Relaxed structures from a DFT study of P on Se's site in free-standing monolayer 2H-WSe2

They can include metastable forms and reference structures, such as a clean host or a free molecule. Learned potentials proposed many of the starting structures, and made any amorphous part.

A slab (PSe71W36, charge +1), relaxed in HSE06:
108
Lattice="19.7233 0 0 -9.8616 17.0809 0 0 0 19" pbc="T T F"
Se 0.001 1.905 7.787
Se 3.31 1.893 7.832
Se 16.413 1.893 7.832
Se 6.58 1.896 7.874
Se 9.862 1.898 7.877
Se 13.144 1.896 7.875
Se -1.638 4.745 7.874
Se 1.638 4.746 7.874
Se 8.224 4.746 7.875
Se 11.5 4.746 7.875
Se 4.938 4.754 7.866
Se 14.785 4.753 7.866
Se -3.289 7.593 7.877
Se 0 7.606 7.864
Se 3.289 7.593 7.877
Se 6.573 7.594 7.881
Se 9.862 7.596 7.882
Se 13.151 7.593 7.881
Se -4.931 10.441 7.883
Se -1.641 10.436 7.883
Se 1.641 10.436 7.883
Se 4.931 10.441 7.883
Se 8.22 10.438 7.881
Se 11.504 10.438 7.881
Se -6.563 13.277 7.866
Se -3.285 13.28 7.879
Se 0 13.285 7.881
Se 3.285 13.28 7.879
Se 6.562 13.277 7.866
Se 9.862 13.289 7.879
Se -8.213 16.128 7.859
Se -4.923 16.128 7.872
Se -1.636 16.126 7.871
Se 1.637 16.126 7.871
Se 4.923 16.129 7.872
Se 8.212 16.127 7.859
W 3.282 0.019 9.514
W 16.443 0.019 9.514
W -0.001 0.073 9.495
W 1.642 2.787 9.498
W 8.218 2.849 9.538
W 11.506 2.849 9.538
W 18.081 2.786 9.497
W 4.92 2.855 9.523
W 14.803 2.854 9.523
W 0 5.723 9.531
W 3.291 5.688 9.531
W 6.58 5.69 9.538
W 9.862 5.697 9.542
W 13.144 5.69 9.538
W 16.433 5.688 9.531
W -4.928 8.543 9.544
W -1.641 8.532 9.542
W 1.641 8.532 9.542
W 4.928 8.543 9.544
W 8.215 8.541 9.545
W 11.509 8.541 9.545
W -6.579 11.393 9.544
W -3.284 11.385 9.545
W 0 11.39 9.545
W 3.284 11.385 9.545
W 6.58 11.393 9.544
W 9.862 11.392 9.541
W -8.195 14.232 9.529
W -4.933 14.231 9.536
W -1.646 14.235 9.542
W 1.646 14.235 9.542
W 4.933 14.23 9.537
W 8.195 14.232 9.529
W -3.275 17.074 9.534
W 0 17.079 9.539
W 3.275 17.074 9.534
P 0.001 1.912 11.075
Se 3.273 1.9 11.191
Se 6.564 1.897 11.19
Se 9.862 1.899 11.2
Se 13.159 1.897 11.19
Se 16.451 1.9 11.191
Se -1.63 4.702 11.166
Se 1.63 4.703 11.166
Se 4.929 4.742 11.196
Se 8.22 4.742 11.204
Se 11.504 4.742 11.205
Se 14.795 4.742 11.195
Se -3.286 7.579 11.203
Se 0 7.592 11.213
Se 3.286 7.579 11.202
Se 6.571 7.588 11.205
Se 9.862 7.594 11.206
Se 13.152 7.587 11.205
Se -4.932 10.441 11.206
Se -1.642 10.433 11.206
Se 1.642 10.433 11.206
Se 4.932 10.441 11.206
Se 8.221 10.441 11.207
Se 11.502 10.441 11.206
Se -6.571 13.291 11.209
Se -3.29 13.286 11.204
Se 0 13.289 11.206
Se 3.289 13.286 11.205
Se 6.571 13.291 11.209
Se 9.862 13.305 11.189
Se -4.94 16.143 11.185
Se -1.641 16.131 11.206
Se 1.641 16.131 11.206
Se 4.941 16.143 11.185
Se -8.235 16.162 11.167
Se 8.235 16.162 11.168

A slab (PSe71W36, net moment 1 μB), relaxed in HSE06:
108
Lattice="19.7233 0 0 -9.8616 17.0809 0 0 0 19" pbc="T T F"
Se 0 1.898 7.814
Se 3.303 1.887 7.847
Se 16.42 1.886 7.846
Se -1.642 4.764 7.846
Se 1.642 4.764 7.846
Se -8.2 16.124 7.847
Se 8.2 16.123 7.846
Se 6.58 1.896 7.86
Se 9.861 1.897 7.863
Se 13.143 1.895 7.86
Se 4.93 4.745 7.86
Se 8.218 4.745 7.863
Se 11.505 4.744 7.863
Se 14.793 4.744 7.86
Se -3.288 7.597 7.86
Se 0 7.604 7.856
Se 3.289 7.598 7.859
Se 6.575 7.592 7.863
Se 9.862 7.591 7.864
Se 13.149 7.591 7.863
Se -4.93 10.438 7.863
Se -1.644 10.442 7.861
Se 1.644 10.442 7.86
Se 4.931 10.438 7.862
Se 8.218 10.438 7.863
Se 11.505 10.438 7.863
Se -6.569 13.281 7.86
Se -3.284 13.283 7.861
Se 0 13.285 7.862
Se 3.284 13.283 7.861
Se 6.57 13.28 7.859
Se 9.862 13.286 7.86
Se -4.921 16.126 7.857
Se -1.641 16.13 7.861
Se 1.64 16.13 7.861
Se 4.92 16.125 7.856
W 6.578 -0.002 9.522
W 9.861 -0.001 9.524
W 4.934 2.842 9.517
W 8.219 2.846 9.524
W 11.505 2.846 9.524
W 14.79 2.841 9.517
W 1.65 2.851 9.499
W 18.073 2.85 9.499
W -3.284 5.698 9.517
W 0 5.706 9.514
W 3.284 5.699 9.517
W 6.573 5.693 9.523
W 9.862 5.693 9.525
W 13.15 5.693 9.523
W -4.93 8.541 9.524
W -1.644 8.545 9.521
W 1.644 8.545 9.521
W 4.931 8.541 9.524
W 8.218 8.54 9.525
W 11.506 8.54 9.525
W -6.573 11.387 9.524
W -3.286 11.387 9.524
W 0 11.388 9.523
W 3.287 11.387 9.524
W 6.574 11.387 9.524
W 9.862 11.389 9.523
W -8.212 14.234 9.517
W -4.927 14.231 9.522
W -1.643 14.233 9.524
W 1.643 14.233 9.524
W 4.927 14.231 9.521
W 8.212 14.234 9.517
W -6.564 17.076 9.514
W 3.283 17.078 9.522
W 6.564 17.074 9.514
W 9.861 17.074 9.499
P 0 1.898 10.914
Se 3.283 1.892 11.172
Se 6.574 1.896 11.184
Se 9.861 1.897 11.186
Se 13.149 1.895 11.183
Se 16.44 1.891 11.172
Se -1.636 4.744 11.172
Se 1.636 4.745 11.172
Se 4.925 4.742 11.179
Se 8.217 4.744 11.185
Se 11.507 4.744 11.185
Se 14.798 4.741 11.179
Se -3.285 7.592 11.183
Se 0 7.597 11.182
Se 3.286 7.593 11.183
Se 6.574 7.591 11.185
Se 9.862 7.591 11.186
Se 13.15 7.59 11.185
Se -4.93 10.438 11.186
Se -1.643 10.44 11.186
Se 1.644 10.44 11.185
Se 4.931 10.439 11.186
Se 8.219 10.439 11.185
Se 11.505 10.44 11.185
Se -6.573 13.286 11.184
Se -3.286 13.284 11.186
Se 0 13.285 11.186
Se 3.286 13.284 11.185
Se 6.573 13.286 11.183
Se 9.862 13.291 11.18
Se -8.215 16.139 11.171
Se -4.927 16.13 11.182
Se -1.643 16.131 11.186
Se 1.642 16.131 11.186
Se 4.926 16.129 11.182
Se 8.214 16.138 11.172

A slab (PSe71W36, charge -1), relaxed in r2SCAN+rVV10:
108
Lattice="19.7951 0 0 -9.8975 17.143 0 0 0 19" pbc="T T F"
Se 0.001 1.904 7.788
Se 3.305 1.898 7.853
Se 6.601 1.901 7.874
Se 9.898 1.903 7.881
Se 13.194 1.901 7.874
Se 16.491 1.897 7.853
Se -1.646 4.769 7.853
Se 1.646 4.77 7.854
Se 4.95 4.762 7.869
Se 8.249 4.76 7.881
Se 11.547 4.76 7.881
Se 14.846 4.761 7.869
Se -3.297 7.622 7.874
Se 0.001 7.628 7.867
Se 3.299 7.623 7.874
Se 6.598 7.62 7.881
Se 9.898 7.619 7.883
Se 13.198 7.62 7.881
Se -4.947 10.476 7.881
Se -1.649 10.479 7.88
Se 1.65 10.479 7.88
Se 4.948 10.477 7.881
Se 8.247 10.476 7.88
Se 11.549 10.476 7.881
Se -6.594 13.332 7.874
Se -3.296 13.332 7.88
Se 0 13.333 7.883
Se 3.296 13.332 7.88
Se 6.595 13.332 7.874
Se 9.898 13.333 7.869
Se -8.239 16.19 7.854
Se -4.941 16.186 7.867
Se -1.647 16.188 7.88
Se 1.647 16.188 7.88
Se 4.941 16.185 7.867
Se 8.239 16.189 7.854
W 0.001 0.043 9.499
W 3.303 -0.001 9.52
W 9.897 -0.001 9.546
W -1.612 2.835 9.499
W 1.612 2.836 9.5
W 4.944 2.856 9.528
W 8.247 2.854 9.544
W 11.549 2.854 9.544
W 14.852 2.854 9.528
W -3.295 5.71 9.527
W 0 5.718 9.52
W 3.296 5.71 9.528
W 6.595 5.712 9.541
W 9.898 5.713 9.546
W 13.2 5.712 9.541
W -4.945 8.57 9.543
W -1.647 8.571 9.539
W 1.647 8.571 9.539
W 4.946 8.571 9.544
W 8.248 8.572 9.546
W 11.549 8.572 9.546
W -6.596 11.431 9.543
W -3.298 11.428 9.546
W 0 11.429 9.547
W 3.299 11.429 9.546
W 6.597 11.431 9.544
W 9.897 11.433 9.541
W -8.248 14.291 9.527
W -4.947 14.288 9.539
W -1.649 14.285 9.547
W 1.649 14.285 9.547
W 4.947 14.287 9.539
W 8.25 14.291 9.528
W -3.3 17.14 9.539
W 3.3 17.14 9.539
W 6.595 17.141 9.52
P 0 1.904 11.075
Se 3.264 1.908 11.178
Se 6.585 1.904 11.202
Se 9.898 1.904 11.209
Se 13.21 1.904 11.202
Se 16.532 1.907 11.177
Se -1.634 4.729 11.178
Se 1.634 4.729 11.177
Se 4.937 4.755 11.196
Se 8.244 4.76 11.207
Se 11.552 4.759 11.207
Se 14.859 4.754 11.196
Se -3.292 7.607 11.201
Se 0 7.607 11.199
Se 3.293 7.607 11.201
Se 6.595 7.616 11.207
Se 9.898 7.619 11.21
Se 13.201 7.616 11.207
Se -4.949 10.475 11.209
Se -1.649 10.472 11.209
Se 1.65 10.472 11.209
Se 4.949 10.476 11.209
Se 8.249 10.481 11.208
Se 11.547 10.481 11.207
Se -6.604 13.345 11.201
Se -3.302 13.335 11.209
Se 0 13.333 11.212
Se 3.303 13.335 11.209
Se 6.605 13.345 11.202
Se 9.898 13.348 11.196
Se -8.268 16.221 11.177
Se -4.959 16.196 11.199
Se -1.653 16.192 11.209
Se 1.653 16.191 11.209
Se 4.959 16.196 11.199
Se 8.269 16.22 11.177

A slab (PSe71W36, charge -2, net moment 1 μB), relaxed in r2SCAN+rVV10:
108
Lattice="19.7951 0 0 -9.8975 17.143 0 0 0 19" pbc="T T F"
Se 0.001 1.906 7.791
Se 3.303 1.899 7.856
Se 6.599 1.903 7.874
Se 9.898 1.905 7.884
Se 13.197 1.903 7.874
Se 16.493 1.899 7.857
Se -1.645 4.768 7.858
Se 1.646 4.768 7.858
Se 4.948 4.761 7.873
Se 8.249 4.761 7.882
Se 11.547 4.762 7.882
Se 14.848 4.761 7.872
Se -3.297 7.621 7.873
Se 0 7.627 7.872
Se 3.299 7.621 7.873
Se 6.597 7.62 7.883
Se 9.898 7.619 7.882
Se 13.2 7.62 7.883
Se -4.947 10.476 7.883
Se -1.648 10.479 7.882
Se 1.649 10.479 7.882
Se 4.948 10.476 7.883
Se 8.247 10.477 7.884
Se 11.549 10.478 7.884
Se -6.595 13.334 7.873
Se -3.297 13.334 7.883
Se 0 13.334 7.881
Se 3.298 13.334 7.883
Se 6.596 13.335 7.874
Se 9.898 13.335 7.872
Se -8.241 16.192 7.859
Se -4.943 16.187 7.87
Se -1.648 16.19 7.882
Se 1.649 16.19 7.883
Se 4.944 16.187 7.87
Se 8.242 16.192 7.858
W 0 0.049 9.503
W 3.302 0.001 9.522
W 6.595 0.001 9.539
W 9.898 0 9.544
W 13.201 0.001 9.539
W 16.494 0.001 9.522
W -1.609 2.833 9.503
W 1.61 2.834 9.503
W 4.944 2.853 9.529
W 8.242 2.855 9.542
W 11.554 2.855 9.542
W 14.852 2.853 9.528
W -3.293 5.714 9.529
W 0.001 5.716 9.522
W 3.294 5.714 9.529
W 6.595 5.711 9.54
W 9.898 5.716 9.544
W 13.201 5.711 9.54
W -4.94 8.569 9.542
W -1.652 8.57 9.539
W 1.653 8.57 9.538
W 4.942 8.569 9.542
W 8.25 8.569 9.544
W 11.546 8.57 9.544
W -6.595 11.437 9.542
W -3.298 11.429 9.544
W 0 11.432 9.545
W 3.299 11.428 9.544
W 6.596 11.436 9.542
W 9.898 11.434 9.54
W -8.246 14.291 9.529
W -4.951 14.288 9.539
W -1.646 14.285 9.545
W 1.647 14.285 9.545
W 4.952 14.289 9.539
W 8.247 14.291 9.529
P 0 1.906 11.08
Se 3.264 1.909 11.179
Se 6.585 1.905 11.201
Se 9.898 1.906 11.203
Se 13.211 1.905 11.2
Se 16.532 1.909 11.178
Se -1.634 4.73 11.177
Se 1.635 4.729 11.177
Se 4.936 4.754 11.193
Se 8.245 4.761 11.204
Se 11.551 4.761 11.203
Se 14.86 4.754 11.193
Se -3.292 7.608 11.202
Se 0 7.609 11.195
Se 3.293 7.608 11.202
Se 6.594 7.617 11.203
Se 9.898 7.619 11.208
Se 13.202 7.617 11.202
Se -4.948 10.476 11.204
Se -1.648 10.473 11.204
Se 1.649 10.473 11.204
Se 4.949 10.475 11.204
Se 8.248 10.481 11.202
Se 11.548 10.481 11.202
Se -6.604 13.346 11.201
Se -3.302 13.337 11.204
Se 0 13.334 11.209
Se 3.304 13.337 11.203
Se 6.605 13.346 11.201
Se 9.898 13.348 11.193
Se -8.268 16.221 11.177
Se -4.959 16.196 11.196
Se -1.653 16.193 11.204
Se 1.654 16.193 11.204
Se 4.96 16.196 11.197
Se 8.27 16.221 11.177

A slab (PSe71W36, net moment 1 μB), relaxed in HSE06:
108
Lattice="19.7233 0 0 -9.8616 17.0809 0 0 0 19" pbc="T T F"
Se 0.003 1.896 7.793
Se 1.646 4.762 7.842
Se 8.205 16.121 7.843
Se 3.288 1.892 7.869
Se 6.576 1.897 7.878
Se 9.863 1.897 7.884
Se 13.142 1.893 7.872
Se 16.43 1.893 7.859
Se 4.937 4.746 7.87
Se 8.219 4.743 7.883
Se 11.506 4.745 7.883
Se 14.794 4.743 7.879
Se -1.642 4.752 7.859
Se -3.287 7.6 7.871
Se 0 7.6 7.872
Se 3.288 7.596 7.877
Se 6.576 7.594 7.88
Se 9.864 7.59 7.884
Se 13.149 7.591 7.883
Se -4.929 10.438 7.884
Se -1.645 10.442 7.881
Se 1.643 10.444 7.877
Se 4.931 10.438 7.881
Se 8.217 10.435 7.88
Se 11.507 10.438 7.883
Se -6.573 13.284 7.878
Se -3.287 13.286 7.884
Se 0 13.285 7.883
Se 3.282 13.283 7.878
Se 6.571 13.283 7.877
Se 9.864 13.279 7.87
Se -8.213 16.134 7.869
Se -4.921 16.126 7.867
Se -1.644 16.131 7.884
Se 1.64 16.131 7.882
Se 4.924 16.128 7.873
W 6.569 0 9.541
W 9.86 -0.001 9.545
W 13.148 0.002 9.539
W 19.692 0.034 9.5
W -1.595 2.819 9.497
W 8.217 2.844 9.544
W 11.511 2.846 9.544
W 14.788 2.835 9.53
W 1.598 2.857 9.499
W 4.928 2.851 9.531
W -3.279 5.703 9.53
W 0.01 5.687 9.518
W 3.286 5.685 9.526
W 6.573 5.696 9.54
W 9.862 5.691 9.545
W 13.152 5.692 9.542
W -4.927 8.536 9.544
W -1.646 8.54 9.538
W 1.643 8.548 9.537
W 4.931 8.54 9.541
W 8.219 8.54 9.544
W 11.507 8.541 9.545
W -6.572 11.389 9.544
W -3.287 11.389 9.545
W 0 11.387 9.544
W 3.286 11.388 9.542
W 6.575 11.388 9.541
W 9.859 11.388 9.54
W -4.933 14.239 9.541
W -1.642 14.233 9.546
W 1.644 14.234 9.544
W 4.924 14.232 9.537
W 8.225 14.24 9.526
W 11.5 14.235 9.531
W -6.558 17.071 9.528
W 6.585 17.076 9.518
P 0.006 1.894 11.078
Se 3.246 1.905 11.17
Se 6.562 1.9 11.201
Se 9.863 1.898 11.206
Se 13.157 1.895 11.205
Se 16.473 1.898 11.172
Se -1.625 4.713 11.172
Se 1.634 4.723 11.186
Se 4.923 4.742 11.195
Se 8.214 4.743 11.204
Se 11.509 4.744 11.206
Se 14.807 4.736 11.191
Se -3.281 7.586 11.205
Se 0.002 7.579 11.19
Se 3.282 7.582 11.194
Se 6.572 7.591 11.204
Se 9.863 7.591 11.206
Se 13.151 7.588 11.205
Se -4.93 10.437 11.206
Se -1.643 10.435 11.204
Se 1.644 10.437 11.205
Se 4.931 10.438 11.203
Se 8.217 10.44 11.204
Se 11.504 10.443 11.204
Se -6.583 13.294 11.201
Se -3.291 13.288 11.205
Se 0.002 13.284 11.207
Se 3.288 13.285 11.206
Se 6.58 13.295 11.194
Se 9.861 13.293 11.195
Se -4.935 16.134 11.207
Se -1.648 16.133 11.205
Se 1.646 16.133 11.204
Se 4.943 16.136 11.19
Se -8.245 16.164 11.17
Se 8.232 16.151 11.186

A slab (PSe71W36, charge -1), relaxed in HSE06:
108
Lattice="19.7233 0 0 -9.8616 17.0809 0 0 0 19" pbc="T T F"
Se 0 1.898 7.793
Se 3.293 1.89 7.855
Se 6.577 1.895 7.876
Se 9.862 1.897 7.884
Se 13.147 1.895 7.877
Se 16.43 1.891 7.855
Se 4.932 4.745 7.871
Se 8.218 4.743 7.883
Se 11.505 4.743 7.883
Se 14.792 4.745 7.872
Se -1.64 4.753 7.855
Se 1.64 4.753 7.855
Se -3.286 7.595 7.877
Se 0 7.6 7.87
Se 3.286 7.595 7.877
Se 6.574 7.592 7.883
Se 9.862 7.591 7.885
Se 13.15 7.592 7.883
Se -4.93 10.439 7.884
Se -1.643 10.441 7.883
Se 1.643 10.441 7.883
Se 4.93 10.439 7.884
Se 8.217 10.439 7.883
Se 11.507 10.439 7.883
Se -6.571 13.284 7.876
Se -3.284 13.284 7.882
Se 0 13.285 7.885
Se 3.284 13.284 7.883
Se 6.571 13.285 7.877
Se 9.862 13.284 7.872
Se -8.209 16.13 7.855
Se -4.923 16.128 7.87
Se -1.641 16.13 7.882
Se 1.641 16.13 7.883
Se 4.923 16.128 7.87
Se 8.209 16.13 7.855
W 0 0.039 9.497
W 3.29 -0.002 9.519
W 9.862 -0.001 9.544
W 16.434 -0.002 9.519
W -1.61 2.827 9.497
W 1.61 2.827 9.497
W 4.925 2.845 9.527
W 8.216 2.844 9.542
W 11.507 2.844 9.543
W 14.798 2.845 9.527
W -3.283 5.689 9.527
W 0 5.697 9.519
W 3.283 5.689 9.527
W 6.571 5.692 9.54
W 9.862 5.692 9.545
W 13.152 5.692 9.54
W -4.928 8.54 9.543
W -1.641 8.54 9.538
W 1.641 8.54 9.538
W 4.928 8.54 9.542
W 8.217 8.541 9.545
W 11.506 8.541 9.545
W -6.573 11.39 9.542
W -3.286 11.388 9.544
W 0 11.388 9.545
W 3.287 11.388 9.545
W 6.573 11.39 9.543
W 9.862 11.391 9.54
W -8.22 14.239 9.527
W -4.929 14.236 9.538
W -1.643 14.234 9.545
W 1.643 14.234 9.545
W 4.93 14.236 9.538
W 8.22 14.239 9.527
W -3.288 17.079 9.538
W 3.288 17.079 9.538
P 0 1.898 11.074
Se 3.25 1.901 11.173
Se 6.561 1.898 11.197
Se 9.862 1.898 11.204
Se 13.163 1.898 11.197
Se 16.473 1.901 11.174
Se -1.628 4.711 11.174
Se 1.628 4.711 11.173
Se 4.918 4.737 11.192
Se 8.214 4.743 11.203
Se 11.51 4.743 11.203
Se 14.805 4.737 11.192
Se -3.28 7.58 11.197
Se 0 7.579 11.194
Se 3.28 7.58 11.197
Se 6.571 7.589 11.203
Se 9.862 7.591 11.205
Se 13.153 7.589 11.203
Se -4.931 10.438 11.204
Se -1.643 10.434 11.204
Se 1.643 10.434 11.204
Se 4.931 10.438 11.204
Se 8.219 10.443 11.203
Se 11.505 10.443 11.203
Se -6.581 13.297 11.197
Se -3.29 13.287 11.204
Se 0 13.285 11.207
Se 3.29 13.287 11.204
Se 6.581 13.297 11.197
Se 9.862 13.3 11.192
Se -4.941 16.138 11.194
Se -1.647 16.133 11.204
Se 1.647 16.133 11.204
Se 4.941 16.138 11.194
Se -8.239 16.163 11.173
Se 8.24 16.163 11.174

A slab (PSe71W36, net moment 1 μB), relaxed in rev-vdW-DF2:
108
Lattice="19.8263 0 0 -9.9132 17.1701 0 0 0 19" pbc="T T F"
Se 0 1.907 7.792
Se 3.318 1.899 7.831
Se 6.614 1.905 7.842
Se 9.913 1.908 7.845
Se 13.212 1.905 7.842
Se 16.509 1.897 7.832
Se -1.65 4.786 7.831
Se 1.649 4.786 7.832
Se 4.955 4.769 7.842
Se 8.261 4.77 7.845
Se 11.565 4.769 7.845
Se 14.87 4.769 7.842
Se -3.305 7.637 7.842
Se 0 7.643 7.839
Se 3.305 7.638 7.842
Se 6.609 7.632 7.845
Se 9.913 7.631 7.846
Se 13.218 7.631 7.845
Se -4.956 10.493 7.844
Se -1.652 10.496 7.843
Se 1.653 10.497 7.843
Se 4.957 10.493 7.845
Se 8.261 10.493 7.845
Se 11.565 10.493 7.845
Se -6.603 13.351 7.842
Se -3.301 13.352 7.843
Se 0 13.355 7.844
Se 3.301 13.353 7.843
Se 6.603 13.35 7.842
Se 9.913 13.356 7.842
Se -8.246 16.21 7.832
Se -4.947 16.211 7.839
Se -1.649 16.215 7.843
Se 1.648 16.215 7.843
Se 4.947 16.21 7.84
Se 8.245 16.209 7.832
W 0 0.002 9.504
W 6.612 -0.002 9.523
W 9.913 0 9.526
W -1.651 2.86 9.505
W 1.65 2.862 9.505
W 4.961 2.858 9.519
W 8.261 2.861 9.526
W 11.565 2.861 9.526
W 14.866 2.857 9.519
W -3.303 5.729 9.519
W -0.001 5.736 9.517
W 3.302 5.729 9.519
W 6.607 5.723 9.525
W 9.913 5.723 9.526
W 13.22 5.722 9.525
W -4.956 8.586 9.525
W -1.653 8.589 9.523
W 1.653 8.59 9.523
W 4.957 8.586 9.526
W 8.261 8.585 9.526
W 11.566 8.585 9.526
W -6.608 11.447 9.525
W -3.304 11.447 9.525
W 0 11.448 9.525
W 3.304 11.447 9.526
W 6.608 11.446 9.526
W 9.913 11.449 9.525
W -8.255 14.307 9.519
W -4.953 14.306 9.523
W -1.651 14.308 9.525
W 1.651 14.308 9.526
W 4.953 14.305 9.524
W 8.255 14.307 9.519
W -6.598 17.165 9.517
W 3.3 17.168 9.524
W 6.598 17.164 9.518
P -0.001 1.907 10.952
Se 3.3 1.903 11.193
Se 6.609 1.906 11.205
Se 9.913 1.908 11.207
Se 13.217 1.905 11.206
Se 16.527 1.902 11.194
Se -1.645 4.768 11.194
Se 1.644 4.769 11.193
Se 4.951 4.767 11.201
Se 8.259 4.769 11.206
Se 11.567 4.769 11.206
Se 14.875 4.766 11.201
Se -3.303 7.632 11.205
Se 0 7.637 11.204
Se 3.303 7.633 11.205
Se 6.608 7.63 11.207
Se 9.914 7.631 11.207
Se 13.219 7.63 11.206
Se -4.956 10.493 11.207
Se -1.652 10.494 11.207
Se 1.652 10.495 11.207
Se 4.957 10.493 11.208
Se 8.262 10.494 11.207
Se 11.565 10.494 11.206
Se -6.607 13.355 11.205
Se -3.303 13.354 11.207
Se 0 13.354 11.207
Se 3.303 13.354 11.207
Se 6.607 13.355 11.206
Se 9.913 13.361 11.202
Se -8.258 16.223 11.192
Se -4.952 16.214 11.204
Se -1.652 16.215 11.207
Se 1.65 16.215 11.207
Se 4.951 16.213 11.205
Se 8.258 16.223 11.193

A slab (PSe71W36, charge -1), relaxed in rev-vdW-DF2:
108
Lattice="19.8263 0 0 -9.9132 17.1701 0 0 0 19" pbc="T T F"
Se 0.001 1.908 7.772
Se 3.31 1.902 7.837
Se 16.517 1.901 7.837
Se -1.649 4.777 7.837
Se 1.649 4.778 7.837
Se -8.252 16.216 7.837
Se 8.252 16.215 7.837
Se 6.612 1.905 7.858
Se 9.913 1.906 7.865
Se 13.215 1.904 7.858
Se 4.958 4.77 7.852
Se 8.262 4.768 7.865
Se 11.565 4.768 7.865
Se 14.869 4.769 7.853
Se -3.303 7.634 7.857
Se 0 7.64 7.851
Se 3.303 7.635 7.858
Se 6.608 7.633 7.865
Se 9.913 7.631 7.867
Se 13.219 7.632 7.864
Se -4.955 10.493 7.865
Se -1.652 10.496 7.864
Se 1.652 10.496 7.864
Se 4.955 10.494 7.865
Se 8.26 10.493 7.864
Se 11.567 10.493 7.865
Se -6.604 13.354 7.858
Se -3.301 13.353 7.864
Se 0 13.354 7.867
Se 3.301 13.353 7.864
Se 6.605 13.354 7.858
Se 9.914 13.354 7.853
Se -4.949 16.212 7.851
Se -1.65 16.214 7.864
Se 1.649 16.214 7.864
Se 4.949 16.211 7.851
W 0 0.043 9.499
W 3.308 -0.001 9.52
W 9.913 -0.001 9.546
W -1.615 2.84 9.499
W 1.615 2.841 9.5
W 4.952 2.861 9.528
W 8.259 2.859 9.544
W 11.567 2.859 9.544
W 14.875 2.86 9.528
W -3.3 5.719 9.527
W 0 5.727 9.52
W 3.301 5.72 9.528
W 6.605 5.722 9.541
W 9.913 5.722 9.546
W 13.221 5.721 9.541
W -4.953 8.585 9.543
W -1.65 8.585 9.539
W 1.65 8.585 9.539
W 4.954 8.585 9.544
W 8.261 8.586 9.546
W 11.566 8.586 9.546
W -6.607 11.45 9.543
W -3.303 11.447 9.546
W 0 11.447 9.547
W 3.304 11.447 9.546
W 6.607 11.45 9.544
W 9.913 11.451 9.541
W -8.262 14.315 9.527
W -4.955 14.311 9.539
W -1.651 14.308 9.547
W 1.651 14.308 9.547
W 4.955 14.31 9.539
W 8.262 14.314 9.528
W -3.305 17.168 9.539
W 3.305 17.167 9.539
W 6.605 17.168 9.52
P -0.001 1.908 11.091
Se 3.269 1.912 11.194
Se 6.595 1.908 11.218
Se 9.913 1.908 11.225
Se 13.231 1.907 11.218
Se 16.558 1.911 11.194
Se -1.637 4.737 11.194
Se 1.637 4.737 11.194
Se 4.944 4.763 11.212
Se 8.257 4.768 11.224
Se 11.57 4.767 11.224
Se 14.882 4.762 11.212
Se -3.297 7.619 11.217
Se 0 7.62 11.215
Se 3.298 7.62 11.217
Se 6.605 7.629 11.224
Se 9.914 7.631 11.226
Se 13.222 7.628 11.223
Se -4.957 10.492 11.225
Se -1.652 10.489 11.225
Se 1.652 10.489 11.225
Se 4.957 10.493 11.225
Se 8.261 10.498 11.224
Se 11.565 10.498 11.223
Se -6.615 13.366 11.218
Se -3.308 13.356 11.225
Se 0 13.354 11.228
Se 3.307 13.357 11.225
Se 6.615 13.366 11.218
Se 9.914 13.37 11.212
Se -8.281 16.247 11.193
Se -4.967 16.222 11.216
Se -1.656 16.218 11.225
Se 1.655 16.218 11.225
Se 4.966 16.222 11.215
Se 8.282 16.246 11.193
